Relaxed surfaces of IrAlBe2 (Fm-3m)

Miller indices refer to the conventional cell with roughly a = 5.5 Å. A slab's termination, or an adsorbate's site, needn't be the most stable one. Unless it was free, the lattice is the bulk crystal's, which may come from another functional.

A (111) slab (6 Al, 12 Be and 6 Ir atoms), relaxed in RPBE with the first 10 atoms held:
24
Lattice="4.0001 0 0 0 6.9283 0 0 0 24.1181" pbc="T T F"
Al 2 1.155 10.426
Al 0 4.619 10.426
Be 0 0 11.243
Be 2 3.464 11.243
Ir 0 2.309 12.059
Ir 2 5.774 12.059
Be 2 1.155 12.876
Be 0 4.619 12.876
Al 0 0 13.692
Al 2 3.464 13.692
Al 0 2.196 7.383
Be 2 0.838 7.98
Be 0 4.623 8.042
Ir 2 3.265 8.673
Be 2 5.59 8.651
Ir 0 6.891 8.871
Be 0 2.342 9.748
Be 0 2.277 14.37
Ir 0 4.656 15.247
Ir 2 1.354 15.445
Be 2 5.957 15.468
Be 2 3.781 16.138
Be 0 6.924 16.076
Al 0 2.423 16.735

A (111) slab (6 Al, 12 Be and 6 Ir atoms), relaxed in RPBE with the first 15 atoms held:
24
Lattice="4.0001 0 0 0 6.9283 0 0 0 24.1181" pbc="T T F"
Al 0 2.196 6.133
Be 2 0.838 6.73
Be 0 4.623 6.792
Ir 2 3.265 7.423
Be 2 5.59 7.401
Ir 0 6.891 7.621
Be 0 2.342 8.498
Al 2 1.155 9.176
Al 0 4.619 9.176
Be 0 0 9.993
Be 2 3.464 9.993
Ir 0 2.309 10.809
Ir 2 5.774 10.809
Be 2 1.155 11.626
Be 0 4.619 11.626
Al 2 3.613 12.525
Al 0 6.796 12.508
Be 0 2.222 13.101
Ir 0 4.614 14.064
Ir 2 1.307 14.216
Be 2 5.916 14.342
Be 0 6.887 14.88
Be 2 3.725 14.962
Al 0 2.37 15.489

A (111) slab with H added as an adsorbate (12 Al, 24 Be, 1 H and 12 Ir atoms), relaxed in RPBE with the first 30 atoms held:
49
Lattice="4.0001 6.9283 0 -4.0001 6.9283 0 0 0 24.1181" pbc="T T F"
Al 0 2.196 6.133
Al 0 9.124 6.133
Be -2 7.766 6.73
Be 2 7.766 6.73
Be 0 4.623 6.792
Be 0 11.552 6.792
Be -2 5.59 7.401
Be 2 5.59 7.401
Ir -2 10.193 7.423
Ir 2 10.193 7.423
Ir 0 6.891 7.621
Ir 0 13.819 7.621
Be 0 2.342 8.498
Be 0 9.271 8.498
Al 0 4.619 9.176
Al -2 8.083 9.176
Al 2 8.083 9.176
Al 0 11.547 9.176
Be 0 0 9.993
Be -2 3.464 9.993
Be 2 3.464 9.993
Be 0 6.928 9.993
Ir 0 2.309 10.809
Ir -2 5.774 10.809
Ir 2 5.774 10.809
Ir 0 9.238 10.809
Be 0 4.619 11.626
Be -2 8.083 11.626
Be 2 8.083 11.626
Be 0 11.547 11.626
Al -2.003 3.596 12.5
Al 2.003 3.596 12.5
Al 0 6.8 12.515
Al 0 13.731 12.487
Be 0 9.147 13.091
Be 0 2.213 13.224
Ir 0 4.574 14.028
Ir 0 11.519 14.041
Ir -2.011 8.208 14.149
Ir 2.011 8.208 14.149
Be -1.995 5.882 14.282
Be 1.995 5.882 14.282
Be 0 13.777 14.835
Be -2.004 3.698 14.901
Be 2.004 3.698 14.901
Be 0 6.836 14.868
Al 0 9.25 15.472
Al 0 2.309 15.7
H 0 2.392 17.299

A (111) slab with H added as an adsorbate (12 Al, 24 Be, 1 H and 12 Ir atoms), relaxed in RPBE with the first 30 atoms held:
49
Lattice="4.0001 6.9283 0 -4.0001 6.9283 0 0 0 24.1181" pbc="T T F"
Al 0 2.196 6.133
Al 0 9.124 6.133
Be -2 7.766 6.73
Be 2 7.766 6.73
Be 0 4.623 6.792
Be 0 11.552 6.792
Be -2 5.59 7.401
Be 2 5.59 7.401
Ir -2 10.193 7.423
Ir 2 10.193 7.423
Ir 0 6.891 7.621
Ir 0 13.819 7.621
Be 0 2.342 8.498
Be 0 9.271 8.498
Al 0 4.619 9.176
Al -2 8.083 9.176
Al 2 8.083 9.176
Al 0 11.547 9.176
Be 0 0 9.993
Be -2 3.464 9.993
Be 2 3.464 9.993
Be 0 6.928 9.993
Ir 0 2.309 10.809
Ir -2 5.774 10.809
Ir 2 5.774 10.809
Ir 0 9.238 10.809
Be 0 4.619 11.626
Be -2 8.083 11.626
Be 2 8.083 11.626
Be 0 11.547 11.626
Al -2 3.574 12.548
Al 2 3.671 12.524
Al 0.051 6.802 12.453
Al -0.051 13.73 12.453
Be 0.134 2.201 13.148
Be -0.133 9.129 13.148
Ir -0.008 4.693 14.031
Ir 0.01 11.621 14.031
Ir 2.001 8.309 14.19
Be -1.999 6.016 14.284
Be 2.001 5.977 14.264
Ir -1.999 8.307 14.649
Be -0.023 0.05 14.837
Be 0.026 6.977 14.837
Be 2 3.815 14.943
Be -1.998 3.897 14.984
Al -0.093 2.519 15.515
Al 0.096 9.448 15.514
H -1.992 7.649 16.128

A (111) slab with H added as an adsorbate (12 Al, 24 Be, 1 H and 12 Ir atoms), relaxed in RPBE with the first 30 atoms held:
49
Lattice="4.0001 6.9283 0 -4.0001 6.9283 0 0 0 24.1181" pbc="T T F"
Al 0 2.196 6.133
Al 0 9.124 6.133
Be -2 7.766 6.73
Be 2 7.766 6.73
Be 0 4.623 6.792
Be 0 11.552 6.792
Be -2 5.59 7.401
Be 2 5.59 7.401
Ir -2 10.193 7.423
Ir 2 10.193 7.423
Ir 0 6.891 7.621
Ir 0 13.819 7.621
Be 0 2.342 8.498
Be 0 9.271 8.498
Al 0 4.619 9.176
Al -2 8.083 9.176
Al 2 8.083 9.176
Al 0 11.547 9.176
Be 0 0 9.993
Be -2 3.464 9.993
Be 2 3.464 9.993
Be 0 6.928 9.993
Ir 0 2.309 10.809
Ir -2 5.774 10.809
Ir 2 5.774 10.809
Ir 0 9.238 10.809
Be 0 4.619 11.626
Be -2 8.083 11.626
Be 2 8.083 11.626
Be 0 11.547 11.626
Al -1.993 3.631 12.523
Al 1.992 3.633 12.527
Al 0.001 6.79 12.517
Al 0 13.752 12.526
Be -0.001 2.306 13.092
Be 0.002 9.15 13.094
Ir -0.001 11.492 14.067
Ir 0.001 4.594 14.24
Ir -1.998 8.173 14.175
Ir 2.001 8.175 14.182
Be -2.038 5.86 14.282
Be 2.039 5.862 14.295
Be -2.03 3.627 14.927
Be 2.031 3.624 14.932
Be 0.004 6.878 14.887
Be 0.001 13.724 14.897
Al 0 2.244 15.454
Al 0.002 9.236 15.477
H 0.003 5.377 15.719

A (111) slab (12 Al, 24 Be and 12 Ir atoms), relaxed in RPBE with the first 30 atoms held:
48
Lattice="4.0001 6.9283 0 -4.0001 6.9283 0 0 0 24.1181" pbc="T T F"
Al 0 2.196 6.133
Al 0 9.124 6.133
Be -2 7.766 6.73
Be 2 7.766 6.73
Be 0 4.623 6.792
Be 0 11.552 6.792
Be -2 5.59 7.401
Be 2 5.59 7.401
Ir -2 10.193 7.423
Ir 2 10.193 7.423
Ir 0 6.891 7.621
Ir 0 13.819 7.621
Be 0 2.342 8.498
Be 0 9.271 8.498
Al 0 4.619 9.176
Al -2 8.083 9.176
Al 2 8.083 9.176
Al 0 11.547 9.176
Be 0 0 9.993
Be -2 3.464 9.993
Be 2 3.464 9.993
Be 0 6.928 9.993
Ir 0 2.309 10.809
Ir -2 5.774 10.809
Ir 2 5.774 10.809
Ir 0 9.238 10.809
Be 0 4.619 11.626
Be -2 8.083 11.626
Be 2 8.083 11.626
Be 0 11.547 11.626
Al -2 3.622 12.536
Al 2 3.622 12.536
Al 0 6.793 12.503
Al 0 13.721 12.503
Be 0 2.219 13.096
Be 0 9.147 13.095
Ir 0 4.616 14.064
Ir 0 11.546 14.065
Ir -2 8.242 14.208
Ir 2 8.242 14.208
Be -1.999 5.918 14.331
Be 1.999 5.918 14.331
Be 0 6.883 14.876
Be 0 13.812 14.875
Be -2.001 3.742 14.969
Be 2.001 3.742 14.969
Al 0 2.372 15.484
Al 0 9.3 15.483

A (100) slab (6 Al, 12 Be and 6 Ir atoms), relaxed in RPBE with the first 12 atoms held:
24
Lattice="4.0001 0 0 0 8.0001 0 0 0 22.8054" pbc="T T F"
Be 2 0 9.988
Be 0 2 9.988
Be 2 4 9.988
Be 0 6 9.988
Ir 0 0 11.403
Al 2 2 11.403
Ir 0 4 11.403
Al 2 6 11.403
Be 2 0 12.817
Be 0 2 12.817
Be 2 4 12.817
Be 0 6 12.817
Al 0 5.245 7.5
Be 2 3.91 7.725
Be 0 2.71 7.806
Al 0 0.05 8.389
Ir 2 1.888 8.716
Ir 2 6.141 8.661
Ir 2 2.112 14.089
Ir 2 5.859 14.145
Al 0 3.951 14.416
Be 0 1.29 14.999
Be 2 0.091 15.081
Al 0 6.755 15.305

A (100) slab (6 Al, 12 Be and 6 Ir atoms), relaxed in RPBE with the first 14 atoms held:
24
Lattice="4.0001 0 0 0 8.0001 0 0 0 22.8054" pbc="T T F"
Al 0 5.245 6.25
Be 2 3.91 6.475
Be 0 2.71 6.556
Al 0 0.05 7.139
Ir 2 6.141 7.411
Ir 2 1.888 7.466
Be 2 0 8.738
Be 0 2 8.738
Be 2 4 8.738
Be 0 6 8.738
Ir 0 0 10.153
Al 2 2 10.153
Ir 0 4 10.153
Al 2 6 10.153
Be 2 4.03 11.473
Be 0 1.775 11.626
Be 0 6.194 11.626
Be 2 7.984 11.733
Ir 2 2.146 12.858
Ir 2 5.851 12.922
Al 0 3.96 13.067
Be 0 1.331 13.844
Be 2 0.127 13.925
Al 0 6.758 14.122

A (100) slab with H added as an adsorbate (12 Al, 24 Be, 1 H and 12 Ir atoms), relaxed in RPBE with the first 28 atoms held:
49
Lattice="8.0001 0 0 0 8.0001 0 0 0 22.8054" pbc="T T F"
Al 0 5.245 6.25
Al 4 5.245 6.25
Be 2 3.91 6.475
Be 6 3.91 6.475
Be 0 2.71 6.556
Be 4 2.71 6.556
Al 0 0.05 7.139
Al 4 0.05 7.139
Ir 2 6.141 7.411
Ir 6 6.141 7.411
Ir 2 1.888 7.466
Ir 6 1.888 7.466
Be 2 0 8.738
Be 6 0 8.738
Be 0 2 8.738
Be 4 2 8.738
Be 2 4 8.738
Be 6 4 8.738
Be 0 6 8.738
Be 4 6 8.738
Ir 0 0 10.153
Ir 4 0 10.153
Al 2 2 10.153
Al 6 2 10.153
Ir 0 4 10.153
Ir 4 4 10.153
Al 2 6 10.153
Al 6 6 10.153
Be 6 4.03 11.44
Be 2 3.969 11.486
Be 0.07 1.784 11.643
Be 3.93 1.784 11.643
Be -0.001 6.226 11.629
Be 4.001 6.226 11.629
Be 2 0.021 11.732
Be 6 7.969 11.729
Ir 6 2.134 12.818
Ir 2 5.845 12.91
Ir 6 5.837 12.912
Ir 2 2.2 13.091
Al 4.031 3.981 13.054
Al 7.969 3.981 13.054
Be 2 0.066 13.924
Be 6 0.12 13.923
Be 4.039 1.311 13.86
Be 7.961 1.311 13.86
Al 4.017 6.734 14.131
Al 7.984 6.734 14.131
H 2 2.337 14.723

A (100) slab with H added as an adsorbate (12 Al, 24 Be, 1 H and 12 Ir atoms), relaxed in RPBE with the first 28 atoms held:
49
Lattice="8.0001 0 0 0 8.0001 0 0 0 22.8054" pbc="T T F"
Al 0 5.245 6.25
Al 4 5.245 6.25
Be 2 3.91 6.475
Be 6 3.91 6.475
Be 0 2.71 6.556
Be 4 2.71 6.556
Al 0 0.05 7.139
Al 4 0.05 7.139
Ir 2 6.141 7.411
Ir 6 6.141 7.411
Ir 2 1.888 7.466
Ir 6 1.888 7.466
Be 2 0 8.738
Be 6 0 8.738
Be 0 2 8.738
Be 4 2 8.738
Be 2 4 8.738
Be 6 4 8.738
Be 0 6 8.738
Be 4 6 8.738
Ir 0 0 10.153
Ir 4 0 10.153
Al 2 2 10.153
Al 6 2 10.153
Ir 0 4 10.153
Ir 4 4 10.153
Al 2 6 10.153
Al 6 6 10.153
Be 5.973 4.038 11.434
Be 2.032 4.041 11.484
Be 3.977 1.751 11.641
Be 3.992 6.209 11.643
Be 0.006 1.649 11.689
Be 0.019 6.321 11.701
Be 1.968 7.982 11.72
Be 6.002 7.978 11.76
Ir 5.993 2.166 12.83
Ir 1.986 2.122 12.889
Ir 6.017 5.839 12.928
Al 0.003 3.934 12.961
Ir 2.017 5.88 12.985
Al 3.99 3.957 13.08
Be 2.085 0.102 13.886
Be 4.04 1.34 13.873
Be 7.962 1.477 13.91
Be 6.075 0.15 13.956
Al 7.995 6.49 14.24
Al 4.067 6.769 14.156
H 7.454 0.259 14.787

A (100) slab (12 Al, 24 Be and 12 Ir atoms), relaxed in RPBE with the first 28 atoms held:
48
Lattice="8.0001 0 0 0 8.0001 0 0 0 22.8054" pbc="T T F"
Al 0 5.245 6.25
Al 4 5.245 6.25
Be 2 3.91 6.475
Be 6 3.91 6.475
Be 0 2.71 6.556
Be 4 2.71 6.556
Al 0 0.05 7.139
Al 4 0.05 7.139
Ir 2 6.141 7.411
Ir 6 6.141 7.411
Ir 2 1.888 7.466
Ir 6 1.888 7.466
Be 2 0 8.738
Be 6 0 8.738
Be 0 2 8.738
Be 4 2 8.738
Be 2 4 8.738
Be 6 4 8.738
Be 0 6 8.738
Be 4 6 8.738
Ir 0 0 10.153
Ir 4 0 10.153
Al 2 2 10.153
Al 6 2 10.153
Ir 0 4 10.153
Ir 4 4 10.153
Al 2 6 10.153
Al 6 6 10.153
Be 2 4.032 11.464
Be 6 4.031 11.463
Be 0.001 1.756 11.633
Be 4 1.756 11.633
Be 0 6.21 11.63
Be 4 6.21 11.63
Be 2 7.984 11.731
Be 6 7.984 11.731
Ir 2 2.149 12.858
Ir 6 2.149 12.858
Ir 6 5.85 12.921
Ir 2 5.85 12.921
Al 0.001 3.96 13.059
Al 3.999 3.96 13.059
Be 2 0.129 13.922
Be 6 0.13 13.923
Be 0 1.332 13.854
Be 4 1.332 13.854
Al 0 6.761 14.122
Al 4 6.761 14.122
